Relaxed point defects in Nb4SiFe5Ni2 (C2/m)

Each is one defect in a periodic cell, named by the atoms that it adds and removes. Nearby atoms may have rearranged, and its site needn't be the most stable one. Unless it was free, the lattice is the bulk crystal's, which may come from another functional.

One Nb vacancy (Fe40Nb31Ni16Si8, net moment 1.4 μB), relaxed in r2SCAN:
95
Lattice="8.406 0 -7.8004 0.0571 9.5887 7.877 16.812 -19.1774 -15.6007" pbc="T T T"
Fe 21.029 -16.776 -19.489
Nb 22.424 -14.351 -18.991
Fe 20.293 -13.148 -17.553
Fe 20.32 -15.561 -17.534
Ni 22.428 -11.97 -17.493
Nb 18.236 -16.78 -16.067
Nb 18.222 -11.997 -16.081
Si 16.813 -14.381 -15.599
Si 21.026 -11.947 -15.595
Si 16.834 -9.592 -15.601
Nb 19.647 -14.388 -15.071
Nb 19.646 -9.588 -15.065
Ni 15.415 -9.593 -13.66
Fe 17.553 -15.595 -13.614
Ni 15.407 -14.38 -13.642
Fe 17.554 -13.168 -13.616
Ni 19.645 -11.997 -13.598
Fe 17.555 -10.806 -13.605
Fe 21.789 -10.781 -13.573
Fe 17.558 -8.382 -13.61
Fe 21.785 -8.409 -13.568
Nb 15.434 -11.984 -12.153
Nb 19.668 -9.593 -12.117
Nb 15.426 -7.202 -12.146
Fe 12.612 -7.229 -11.694
Fe 12.559 -11.838 -11.617
Fe 16.852 -9.595 -11.649
Nb 18.276 -11.985 -11.15
Nb 14.024 -9.599 -11.235
Nb 18.279 -7.2 -11.16
Nb 14.038 -4.795 -11.198
Fe 11.946 -8.622 -9.815
Fe 11.907 -5.997 -9.763
Fe 16.144 -10.808 -9.692
Fe 16.149 -8.377 -9.697
Ni 14.037 -7.217 -9.693
Fe 16.133 -6.01 -9.712
Ni 18.287 -4.78 -9.67
Fe 11.91 -3.619 -9.737
Fe 16.152 -3.574 -9.72
Ni 14.052 -2.401 -9.698
Ni 18.29 -9.589 -9.647
Nb 9.83 -7.191 -8.296
Nb 9.825 -2.403 -8.26
Nb 14.084 -9.599 -8.226
Nb 14.047 -4.801 -8.231
Si 12.626 -7.229 -7.787
Si 8.409 -4.801 -7.798
Si 8.423 -0.002 -7.775
Si 12.655 -2.401 -7.748
Nb 11.236 -4.801 -7.273
Nb 15.463 -7.192 -7.245
Nb 15.468 -2.392 -7.243
Nb 11.24 -0.003 -7.18
Ni 11.243 -7.192 -5.809
Fe 9.153 -6.018 -5.815
Fe 13.374 -5.981 -5.777
Ni 7.01 -4.802 -5.839
Fe 9.156 -3.584 -5.81
Ni 11.253 -2.408 -5.804
Fe 9.16 -1.215 -5.803
Ni 7.004 0 -5.842
Fe 9.153 1.219 -5.804
Fe 13.37 1.179 -5.759
Fe 13.378 -3.62 -5.749
Fe 13.37 -1.187 -5.737
Nb 7.066 -2.389 -4.354
Fe 11.331 0.022 -4.351
Nb 7.041 2.402 -4.35
Nb 11.235 -4.764 -4.286
Fe 8.463 -4.787 -3.859
Fe 4.217 -2.398 -3.889
Fe 8.464 0.009 -3.853
Fe 8.453 4.782 -3.859
Nb 9.934 -2.239 -3.42
Nb 5.653 -0.004 -3.397
Nb 9.939 2.248 -3.429
Fe 3.505 -1.182 -1.924
Fe 7.736 -1.213 -1.906
Fe 3.51 1.181 -1.93
Fe 7.756 1.202 -1.906
Ni 5.657 2.392 -1.902
Fe 7.747 3.567 -1.92
Ni 9.877 4.776 -1.869
Fe 7.72 6.006 -1.909
Ni 9.911 -0.053 -1.845
Nb 5.638 -0.002 -0.427
Nb 5.647 4.798 -0.421
Si 4.253 2.399 0.046
Nb 7.067 2.385 0.561
Nb 7.057 7.178 0.565
Ni 2.842 2.409 1.982
Fe 4.976 3.615 2.041
Fe 4.974 5.983 2.025
Nb 2.822 4.775 3.509

One Fe vacancy (Fe39Nb32Ni16Si8, net moment 3.5 μB), relaxed in r2SCAN:
95
Lattice="8.406 0 -7.8004 0.0571 9.5887 7.877 16.812 -19.1774 -15.6007" pbc="T T T"
Nb 22.441 -14.387 -19
Fe 20.311 -15.571 -17.545
Fe 20.315 -13.207 -17.548
Ni 22.457 -11.983 -17.508
Nb 18.218 -16.783 -16.057
Nb 18.217 -11.991 -16.082
Si 16.812 -14.383 -15.601
Si 21.044 -11.983 -15.562
Nb 19.636 -14.383 -15.088
Nb 19.627 -9.589 -15.114
Ni 15.402 -14.372 -13.653
Ni 15.411 -9.589 -13.669
Fe 17.54 -15.606 -13.607
Fe 17.543 -13.165 -13.609
Ni 19.63 -11.983 -13.617
Fe 17.54 -10.8 -13.637
Fe 21.777 -10.771 -13.578
Fe 17.54 -8.378 -13.637
Fe 21.777 -8.407 -13.578
Nb 15.414 -11.979 -12.164
Nb 15.414 -7.198 -12.164
Nb 19.649 -9.589 -12.129
Fe 16.841 -14.381 -11.662
Fe 12.61 -11.987 -11.698
Fe 16.841 -9.589 -11.662
Fe 12.61 -7.19 -11.698
Fe 16.841 -4.797 -11.662
Fe 21.071 -7.19 -11.626
Nb 18.267 -11.979 -11.161
Nb 14.032 -9.589 -11.195
Nb 18.267 -7.198 -11.161
Nb 14.035 -4.79 -11.2
Fe 11.904 -10.771 -9.747
Fe 16.141 -10.8 -9.688
Ni 18.27 -9.589 -9.655
Fe 11.904 -8.407 -9.747
Fe 16.141 -8.378 -9.688
Ni 14.051 -7.195 -9.708
Fe 11.909 -5.971 -9.747
Fe 16.138 -6.012 -9.715
Ni 18.279 -4.806 -9.671
Fe 11.905 -3.606 -9.745
Fe 16.141 -3.571 -9.718
Ni 14.051 -2.386 -9.705
Nb 9.811 -7.186 -8.282
Nb 9.812 -2.394 -8.257
Nb 14.054 -9.589 -8.211
Nb 14.045 -4.795 -8.237
Si 12.638 -7.195 -7.762
Si 8.406 -4.794 -7.8
Si 12.638 -2.391 -7.762
Si 8.427 0 -7.733
Nb 11.23 -4.795 -7.287
Nb 15.463 -2.394 -7.267
Nb 11.217 0 -7.272
Nb 15.464 -7.186 -7.242
Ni 6.996 -4.806 -5.853
Ni 11.224 -7.195 -5.816
Fe 9.137 -6.012 -5.809
Fe 13.366 -5.971 -5.777
Fe 9.134 -3.571 -5.806
Fe 13.37 -3.606 -5.779
Ni 11.225 -2.386 -5.819
Fe 13.377 -1.18 -5.779
Ni 7.012 0 -5.804
Fe 13.377 1.18 -5.779
Fe 9.113 -1.21 -5.656
Fe 9.113 1.21 -5.656
Nb 7 -2.402 -4.373
Nb 7 2.402 -4.373
Nb 11.24 -4.79 -4.324
Nb 11.271 0 -4.316
Nb 9.869 -2.402 -3.351
Nb 5.598 0 -3.408
Nb 9.869 2.402 -3.351
Fe 7.756 -1.21 -2.068
Fe 7.756 1.21 -2.068
Fe 3.492 -1.18 -1.945
Ni 9.857 0 -1.92
Fe 3.492 1.18 -1.945
Ni 5.645 2.386 -1.905
Fe 7.735 3.571 -1.917
Ni 9.873 4.806 -1.871
Fe 7.732 6.012 -1.915
Nb 5.652 0 -0.452
Nb 5.639 4.795 -0.436
Si 8.442 0 0.009
Si 4.232 2.391 0.038
Nb 7.057 2.394 0.533
Nb 7.058 7.186 0.558
Ni 2.819 2.386 1.982
Fe 4.964 3.606 2.021
Fe 4.96 5.971 2.024
Nb 2.834 4.79 3.476
Fe 4.259 7.19 3.975

One Ni vacancy (Fe40Nb32Ni15Si8), relaxed in r2SCAN:
95
Lattice="8.406 0 -7.8004 0.0571 9.5887 7.877 16.812 -19.1774 -15.6007" pbc="T T T"
Nb 22.433 -14.394 -19.006
Fe 20.314 -13.202 -17.553
Fe 20.309 -15.567 -17.546
Ni 22.453 -11.984 -17.503
Nb 18.231 -16.78 -16.066
Nb 18.219 -11.992 -16.079
Si 16.818 -14.394 -15.602
Si 21.036 -11.983 -15.56
Nb 19.64 -14.384 -15.086
Nb 19.613 -9.589 -15.089
Ni 15.406 -14.391 -13.656
Fe 17.557 -15.601 -13.61
Fe 17.542 -13.17 -13.622
Ni 19.617 -11.978 -13.618
Fe 17.466 -10.794 -13.627
Fe 21.769 -10.768 -13.573
Fe 17.466 -8.383 -13.627
Fe 21.769 -8.409 -13.573
Nb 15.41 -12.016 -12.139
Nb 19.611 -9.589 -12.134
Nb 15.41 -7.161 -12.139
Fe 12.621 -11.985 -11.707
Fe 16.751 -9.589 -11.697
Fe 12.621 -7.193 -11.707
Fe 21.057 -7.195 -11.627
Nb 18.254 -11.971 -11.173
Nb 14.037 -9.589 -11.195
Nb 18.254 -7.207 -11.173
Nb 14.027 -4.784 -11.206
Fe 11.904 -10.772 -9.756
Fe 11.904 -8.406 -9.756
Fe 11.908 -5.976 -9.753
Fe 16.136 -10.801 -9.7
Ni 18.266 -9.589 -9.674
Fe 16.136 -8.376 -9.7
Ni 14.047 -7.194 -9.703
Fe 16.138 -6.013 -9.713
Ni 18.279 -4.798 -9.673
Fe 11.903 -3.611 -9.745
Fe 16.136 -3.581 -9.713
Ni 14.038 -2.402 -9.715
Nb 9.813 -7.186 -8.279
Nb 9.825 -2.397 -8.266
Nb 14.041 -9.589 -8.235
Nb 14.048 -4.796 -8.238
Si 12.63 -7.195 -7.76
Si 8.412 -4.784 -7.802
Si 12.649 -2.384 -7.752
Si 8.418 0 -7.791
Nb 11.234 -4.793 -7.286
Nb 15.463 -2.422 -7.261
Nb 11.254 0 -7.285
Nb 15.463 -7.197 -7.245
Ni 7 -4.787 -5.855
Ni 6.999 0 -5.852
Ni 11.211 -7.199 -5.817
Fe 9.136 -6.008 -5.821
Fe 13.361 -5.977 -5.773
Fe 9.151 -3.576 -5.809
Fe 13.38 -3.612 -5.775
Ni 11.253 -2.396 -5.812
Fe 9.156 -1.212 -5.806
Fe 13.486 -1.17 -5.772
Fe 9.156 1.212 -5.806
Fe 13.486 1.17 -5.772
Nb 7.009 -2.395 -4.361
Nb 7.009 2.395 -4.361
Nb 11.232 -4.794 -4.315
Nb 11.274 0 -4.341
Fe 8.439 -4.79 -3.862
Fe 8.437 0 -3.861
Fe 8.439 4.79 -3.862
Nb 9.863 -2.389 -3.364
Nb 5.617 0 -3.407
Nb 9.863 2.389 -3.364
Fe 3.49 -1.181 -1.95
Fe 3.49 1.181 -1.95
Fe 7.728 -1.217 -1.919
Ni 9.871 0 -1.866
Fe 7.728 1.217 -1.919
Ni 5.632 2.402 -1.914
Fe 7.73 3.581 -1.913
Ni 9.873 4.798 -1.872
Fe 7.732 6.013 -1.912
Nb 5.638 0 -0.455
Nb 5.642 4.796 -0.437
Si 4.243 2.384 0.048
Si 8.443 0 0.075
Nb 7.057 2.422 0.54
Nb 7.057 7.197 0.556
Ni 2.847 2.396 1.988
Fe 4.974 3.612 2.026
Fe 4.955 5.977 2.027
Nb 2.826 4.794 3.485
Fe 4.245 7.195 3.973

One Si vacancy (Fe40Nb32Ni16Si7, net moment 2.6 μB), relaxed in r2SCAN:
95
Lattice="8.406 0 -7.8004 0.0571 9.5887 7.877 16.812 -19.1774 -15.6007" pbc="T T T"
Fe 21.015 -16.788 -19.501
Nb 22.44 -14.388 -19.001
Fe 20.313 -15.565 -17.552
Fe 20.315 -13.199 -17.555
Nb 18.241 -16.765 -16.083
Nb 18.22 -11.98 -16.079
Si 16.812 -14.378 -15.601
Si 21.033 -11.993 -15.565
Nb 19.634 -14.384 -15.092
Nb 19.628 -9.589 -15.087
Ni 15.403 -14.376 -13.653
Fe 17.537 -15.614 -13.616
Fe 17.542 -13.167 -13.609
Ni 19.631 -11.986 -13.615
Fe 17.54 -10.8 -13.591
Fe 21.772 -10.77 -13.584
Ni 15.404 -9.589 -13.642
Fe 17.54 -8.377 -13.591
Fe 21.772 -8.408 -13.584
Nb 15.412 -11.986 -12.136
Nb 19.64 -9.589 -12.105
Nb 15.412 -7.191 -12.136
Fe 12.609 -11.986 -11.701
Fe 12.609 -7.191 -11.701
Fe 16.809 -9.589 -11.596
Nb 18.268 -11.989 -11.162
Nb 14.041 -9.589 -11.191
Nb 18.268 -7.189 -11.162
Nb 14.034 -4.79 -11.2
Fe 11.902 -10.771 -9.756
Fe 11.902 -8.406 -9.756
Fe 11.909 -5.979 -9.754
Fe 11.907 -3.612 -9.752
Ni 14.058 -11.967 -9.707
Ni 14.058 -7.211 -9.707
Fe 16.144 -6.025 -9.708
Ni 18.278 -4.787 -9.671
Fe 16.139 -3.578 -9.715
Ni 14.05 -2.397 -9.709
Fe 16.17 -10.772 -9.554
Ni 18.275 -9.589 -9.626
Fe 16.17 -8.406 -9.554
Nb 9.814 -7.198 -8.278
Nb 9.835 -2.412 -8.283
Nb 14.003 -9.589 -8.233
Nb 14.047 -4.795 -8.232
Si 8.406 -9.589 -7.8
Si 12.627 -7.185 -7.764
Si 8.406 -4.8 -7.8
Si 12.649 -2.404 -7.76
Nb 11.228 -4.794 -7.292
Nb 11.272 0 -7.292
Nb 15.44 -7.177 -7.241
Nb 15.461 -2.391 -7.246
Fe 9.105 -1.183 -5.971
Fe 9.105 1.183 -5.971
Ni 6.997 -4.802 -5.853
Ni 7 0 -5.898
Ni 11.225 -7.191 -5.815
Fe 9.136 -6.011 -5.809
Fe 13.368 -5.977 -5.773
Fe 9.131 -3.564 -5.816
Fe 13.366 -3.61 -5.77
Ni 11.217 -2.378 -5.817
Fe 13.373 -1.182 -5.768
Fe 13.373 1.182 -5.768
Ni 11.217 2.378 -5.817
Nb 7.007 -2.4 -4.362
Nb 7.007 2.4 -4.362
Nb 11.241 -4.799 -4.324
Nb 11.234 0 -4.333
Fe 8.435 -4.794 -3.862
Fe 4.203 -2.389 -3.9
Fe 8.467 0 -3.928
Nb 9.863 -2.398 -3.388
Nb 5.635 0 -3.419
Nb 9.863 2.398 -3.388
Fe 3.503 -1.181 -1.94
Fe 7.735 -1.211 -1.933
Ni 9.871 0 -1.882
Fe 3.503 1.181 -1.94
Fe 7.735 1.211 -1.933
Ni 5.644 2.397 -1.909
Fe 7.733 3.578 -1.915
Ni 9.872 4.787 -1.871
Fe 7.738 6.025 -1.908
Nb 5.647 0 -0.438
Nb 5.641 4.795 -0.432
Si 4.243 2.404 0.041
Nb 7.055 2.391 0.554
Nb 7.034 7.177 0.559
Fe 4.96 3.61 2.03
Fe 4.962 5.977 2.028
Nb 2.835 4.799 3.477
Fe 0.029 4.794 3.939
